Relaxed structures: Fm-3m Ag(100) on I4/mmm Ba2ZnN2(001)

2 cells of Ag(100) on 1 of Ba2ZnN2(001), with [010] along [010]; the film is strained by +1.6% and +1.6% in the plane and −2.2% along its normal. The learned potential PET-MAD placed the film on the substrate, for up to three pairs of terminations. DFT then relaxed up to 6 Å on each side of the interface, with the rest of the substrate held and the rest of the film rigid, and the same atoms of each slab alone.

The interface (Ag12Ba8N8Zn4), relaxed in r2SCAN+rVV10:
32
Lattice="4.1458 0 0 0 4.1458 0 0 0 50.4" pbc="T T F"
Ba 0.011 4.144 6.817
N 2.083 2.071 7.204
Zn 2.076 2.073 9.01
N 2.069 2.079 10.827
Ba 4.143 4.145 10.968
Ba 2.073 2.073 13.401
N 0 0 13.583
Zn 0 0 15.407
N 0 0 17.232
Ba 2.073 2.073 17.413
Ba 0 0 19.859
N 2.073 2.073 20.04
Zn 2.073 2.073 21.864
N 2.073 2.073 23.689
Ba 0 0 23.87
Ba 2.074 2.106 26.368
N 4.143 4.045 26.439
Zn 0.004 0.166 28.248
N 0.017 0.664 29.966
Ba 2.083 2.277 30.553
Ag 2.072 0.072 33.661
Ag 4.145 2.14 33.656
Ag 4.145 0.071 35.634
Ag 2.072 2.146 35.624
Ag 2.072 0.073 37.603
Ag 4.145 2.145 37.603
Ag 4.145 0.071 39.595
Ag 2.072 2.144 39.595
Ag 2.068 0.07 41.602
Ag 4.141 2.143 41.602
Ag 4.14 0.072 43.561
Ag 2.067 2.144 43.561

The strained slab of Fm-3m Ag(100) alone (Ag12), relaxed in r2SCAN+rVV10:
12
Lattice="4.1458 0 0 0 4.1458 0 0 0 23.04" pbc="T T F"
Ag 2.073 0.071 6.573
Ag 0 2.144 6.573
Ag 0 0.071 8.54
Ag 2.073 2.144 8.54
Ag 2.074 0.071 10.516
Ag 0.001 2.143 10.516
Ag 0.002 0.07 12.519
Ag 2.075 2.143 12.519
Ag 2.071 0.069 14.527
Ag 4.144 2.142 14.527
Ag 4.143 0.071 16.486
Ag 2.07 2.143 16.486
